Relaxed surfaces of FeAlPt2 (P4/mmm)

Miller indices refer to the conventional cell with roughly a = 3.9 Å, c = 3.6 Å. A slab's termination, or an adsorbate's site, needn't be the most stable one. Unless it was free, the lattice is the bulk crystal's, which may come from another functional.

A (111) slab (8 Al, 8 Fe and 16 Pt atoms), relaxed in r2SCAN:
32
Lattice="5.5615 0 0 0 9.1756 0 0 0 20.8552" pbc="T T F"
Fe 0 0.618 7.03
Al 2.781 0.614 7.037
Al 0 5.201 7.037
Fe 2.781 5.206 7.03
Pt 1.402 2.912 7.212
Pt 4.16 2.912 7.212
Pt 1.379 7.5 7.212
Pt 4.182 7.5 7.212
Pt 1.382 0.667 9.292
Pt 4.18 0.667 9.292
Al 2.781 2.954 9.339
Pt 1.399 5.254 9.292
Pt 4.163 5.254 9.292
Al 0 7.541 9.339
Fe 0 2.979 9.363
Fe 2.781 7.567 9.363
Fe 2.781 1.14 11.492
Al 0 1.166 11.516
Fe 0 5.728 11.492
Al 2.781 5.753 11.516
Pt 1.399 3.453 11.563
Pt 4.163 3.453 11.563
Pt 1.382 8.04 11.563
Pt 4.18 8.04 11.563
Pt 1.379 1.207 13.644
Pt 4.182 1.207 13.644
Pt 1.402 5.795 13.644
Pt 4.16 5.795 13.644
Al 0 3.506 13.819
Fe 2.781 3.501 13.825
Fe 0 8.089 13.825
Al 2.781 8.093 13.819

A (111) slab with C added as an adsorbate (16 Al, 1 C, 16 Fe and 32 Pt atoms, net moment 1.1 μB), relaxed in r2SCAN with the first 32 atoms held:
65
Lattice="5.5615 9.1756 0 -5.5615 9.1756 0 0 0 20.8552" pbc="T T F"
Fe 0 0.618 5.78
Fe -2.781 5.206 5.78
Al 0 5.201 5.787
Fe 2.781 5.206 5.78
Al -2.781 9.789 5.787
Fe 0 9.793 5.78
Al 2.781 9.789 5.787
Al 0 14.377 5.787
Pt -1.402 2.912 5.962
Pt 1.402 2.912 5.962
Pt -4.182 7.5 5.962
Pt -1.379 7.5 5.962
Pt 1.379 7.5 5.962
Pt 4.182 7.5 5.962
Pt -1.402 12.088 5.962
Pt 1.402 12.088 5.962
Pt -1.399 5.254 8.042
Pt 1.399 5.254 8.042
Pt -4.18 9.842 8.042
Pt -1.382 9.842 8.042
Pt 1.382 9.842 8.042
Pt 4.18 9.842 8.042
Pt -1.399 14.43 8.042
Pt 1.399 14.43 8.042
Fe 0 2.979 8.113
Al 0 7.541 8.089
Fe -2.781 7.567 8.113
Fe 2.781 7.567 8.113
Al -2.781 12.129 8.089
Al 2.781 12.129 8.089
Fe 0 12.154 8.113
Al 0 16.717 8.089
Fe 0 5.725 10.229
Fe 0 14.914 10.236
Al 0 1.172 10.279
Pt -1.405 3.436 10.319
Pt 1.405 3.436 10.319
Al -2.782 5.759 10.253
Al 2.782 5.759 10.253
Pt -4.19 8.066 10.322
Pt -1.382 8.057 10.308
Pt 1.382 8.057 10.308
Pt 4.19 8.066 10.322
Fe -2.793 10.319 10.261
Fe 2.793 10.319 10.261
Al 0 10.356 10.274
Pt -1.397 12.638 10.311
Pt 1.397 12.638 10.311
Pt -1.405 5.9 12.382
Pt 1.405 5.9 12.382
Pt -1.394 10.457 12.407
Pt 1.394 10.457 12.407
Pt -1.405 14.994 12.379
Pt 1.405 14.994 12.379
Al 0 3.726 12.517
Al -2.775 8.141 12.535
Al 2.775 8.141 12.535
Pt -4.204 10.545 12.528
Pt 4.204 10.545 12.528
Fe 0 8.193 12.584
Al 0 12.73 12.577
Fe -2.77 12.783 12.59
Fe 2.77 12.783 12.59
Fe 0 17.209 12.602
C 0 0.338 13.571

A (111) slab with C added as an adsorbate (16 Al, 1 C, 16 Fe and 32 Pt atoms, net moment 1 μB), relaxed in r2SCAN with the first 32 atoms held:
65
Lattice="5.5615 9.1756 0 -5.5615 9.1756 0 0 0 20.8552" pbc="T T F"
Fe 0 0.618 5.78
Fe -2.781 5.206 5.78
Al 0 5.201 5.787
Fe 2.781 5.206 5.78
Al -2.781 9.789 5.787
Fe 0 9.793 5.78
Al 2.781 9.789 5.787
Al 0 14.377 5.787
Pt -1.402 2.912 5.962
Pt 1.402 2.912 5.962
Pt -4.182 7.5 5.962
Pt -1.379 7.5 5.962
Pt 1.379 7.5 5.962
Pt 4.182 7.5 5.962
Pt -1.402 12.088 5.962
Pt 1.402 12.088 5.962
Pt -1.399 5.254 8.042
Pt 1.399 5.254 8.042
Pt -4.18 9.842 8.042
Pt -1.382 9.842 8.042
Pt 1.382 9.842 8.042
Pt 4.18 9.842 8.042
Pt -1.399 14.43 8.042
Pt 1.399 14.43 8.042
Fe 0 2.979 8.113
Al 0 7.541 8.089
Fe -2.781 7.567 8.113
Fe 2.781 7.567 8.113
Al -2.781 12.129 8.089
Al 2.781 12.129 8.089
Fe 0 12.154 8.113
Al 0 16.717 8.089
Fe 0.018 5.719 10.246
Fe -2.786 10.316 10.238
Fe 2.778 10.325 10.233
Fe -0.015 14.9 10.245
Al 0.004 1.169 10.26
Pt -1.389 3.465 10.344
Pt 1.405 3.46 10.336
Al 2.772 5.747 10.267
Al -2.778 5.751 10.261
Pt -4.176 8.018 10.291
Pt 1.384 8.047 10.312
Pt 4.179 8.044 10.318
Pt -1.377 8.051 10.305
Al -0.006 10.348 10.264
Pt -1.413 12.624 10.308
Pt 1.399 12.634 10.304
Pt -1.415 5.854 12.374
Pt -4.169 10.313 12.378
Pt 4.181 10.389 12.39
Pt -1.4 10.458 12.394
Pt 1.371 10.474 12.39
Pt -1.397 14.981 12.39
Pt 1.399 14.97 12.396
Pt 1.388 6.102 12.456
Al -2.782 8.088 12.567
Fe -0.051 8.25 12.58
Al 2.785 8.239 12.55
Al -0.028 12.718 12.552
Fe 2.79 12.725 12.586
Fe 0.004 17.252 12.563
Al -0.053 3.392 12.668
Fe -2.874 12.705 12.671
C 1.434 4.487 13.514

A (111) slab with O added as an adsorbate (16 Al, 16 Fe, 1 O and 32 Pt atoms, net moment 0.1 μB), relaxed in r2SCAN with the first 32 atoms held:
65
Lattice="5.5615 9.1756 0 -5.5615 9.1756 0 0 0 20.8552" pbc="T T F"
Fe 0 0.618 5.78
Fe -2.781 5.206 5.78
Al 0 5.201 5.787
Fe 2.781 5.206 5.78
Al -2.781 9.789 5.787
Fe 0 9.793 5.78
Al 2.781 9.789 5.787
Al 0 14.377 5.787
Pt -1.402 2.912 5.962
Pt 1.402 2.912 5.962
Pt -4.182 7.5 5.962
Pt -1.379 7.5 5.962
Pt 1.379 7.5 5.962
Pt 4.182 7.5 5.962
Pt -1.402 12.088 5.962
Pt 1.402 12.088 5.962
Pt -1.399 5.254 8.042
Pt 1.399 5.254 8.042
Pt -4.18 9.842 8.042
Pt -1.382 9.842 8.042
Pt 1.382 9.842 8.042
Pt 4.18 9.842 8.042
Pt -1.399 14.43 8.042
Pt 1.399 14.43 8.042
Fe 0 2.979 8.113
Al 0 7.541 8.089
Fe -2.781 7.567 8.113
Fe 2.781 7.567 8.113
Al -2.781 12.129 8.089
Al 2.781 12.129 8.089
Fe 0 12.154 8.113
Al 0 16.717 8.089
Fe 0.011 5.713 10.235
Fe -2.775 10.324 10.233
Fe 2.783 10.336 10.238
Fe -0.01 14.909 10.238
Al 0.004 1.171 10.261
Pt -1.391 3.47 10.337
Pt 1.402 3.46 10.342
Al 2.777 5.747 10.263
Al -2.785 5.756 10.252
Pt -4.168 8.028 10.298
Pt 1.399 8.035 10.324
Pt -1.37 8.068 10.306
Pt 4.192 8.066 10.309
Al 0.003 10.353 10.262
Pt -1.412 12.64 10.325
Pt 1.396 12.645 10.307
Pt -1.414 5.898 12.347
Pt 1.383 6.144 12.412
Pt -4.167 10.357 12.365
Pt 4.193 10.445 12.394
Pt -1.389 10.504 12.388
Pt 1.378 10.505 12.391
Pt 1.396 15.019 12.39
Pt -1.408 15.057 12.373
Al -2.777 8.144 12.571
Fe -0.049 8.288 12.59
Al 2.794 8.267 12.566
Al -0.013 12.782 12.563
Fe 2.794 12.775 12.582
Fe 0.008 17.305 12.57
Al -0.065 3.513 12.672
Fe -2.823 12.756 12.651
O 1.269 4.3 13.562

A (111) slab (16 Al, 16 Fe and 32 Pt atoms), relaxed in r2SCAN with the first 32 atoms held:
64
Lattice="5.5615 9.1756 0 -5.5615 9.1756 0 0 0 20.8552" pbc="T T F"
Fe 0 0.618 5.78
Fe -2.781 5.206 5.78
Al 0 5.201 5.787
Fe 2.781 5.206 5.78
Al -2.781 9.789 5.787
Fe 0 9.793 5.78
Al 2.781 9.789 5.787
Al 0 14.377 5.787
Pt -1.402 2.912 5.962
Pt 1.402 2.912 5.962
Pt -4.182 7.5 5.962
Pt -1.379 7.5 5.962
Pt 1.379 7.5 5.962
Pt 4.182 7.5 5.962
Pt -1.402 12.088 5.962
Pt 1.402 12.088 5.962
Pt -1.399 5.254 8.042
Pt 1.399 5.254 8.042
Pt -4.18 9.842 8.042
Pt -1.382 9.842 8.042
Pt 1.382 9.842 8.042
Pt 4.18 9.842 8.042
Pt -1.399 14.43 8.042
Pt 1.399 14.43 8.042
Fe 0 2.979 8.113
Al 0 7.541 8.089
Fe -2.781 7.567 8.113
Fe 2.781 7.567 8.113
Al -2.781 12.129 8.089
Al 2.781 12.129 8.089
Fe 0 12.154 8.113
Al 0 16.717 8.089
Fe 0.001 5.716 10.241
Fe -2.781 10.303 10.24
Fe 2.781 10.304 10.242
Fe 0 14.892 10.242
Al 0 1.153 10.263
Pt -1.398 3.441 10.313
Pt 1.4 3.442 10.313
Al -2.781 5.741 10.264
Al 2.781 5.74 10.264
Pt -4.18 8.025 10.312
Pt -1.381 8.03 10.312
Pt 1.382 8.026 10.31
Pt 4.18 8.031 10.312
Al 0 10.328 10.265
Pt -1.401 12.615 10.312
Pt 1.399 12.615 10.312
Pt -1.402 5.789 12.389
Pt 1.4 5.799 12.393
Pt -4.183 10.375 12.39
Pt -1.38 10.383 12.391
Pt 1.378 10.376 12.393
Pt 4.184 10.374 12.391
Pt -1.403 14.962 12.39
Pt 1.402 14.961 12.393
Al 0 3.502 12.571
Al -2.78 8.089 12.569
Fe -0.006 8.09 12.578
Al 2.778 8.088 12.569
Fe -2.788 12.677 12.58
Al -0.002 12.677 12.571
Fe 2.784 12.67 12.576
Fe 0.001 17.257 12.575
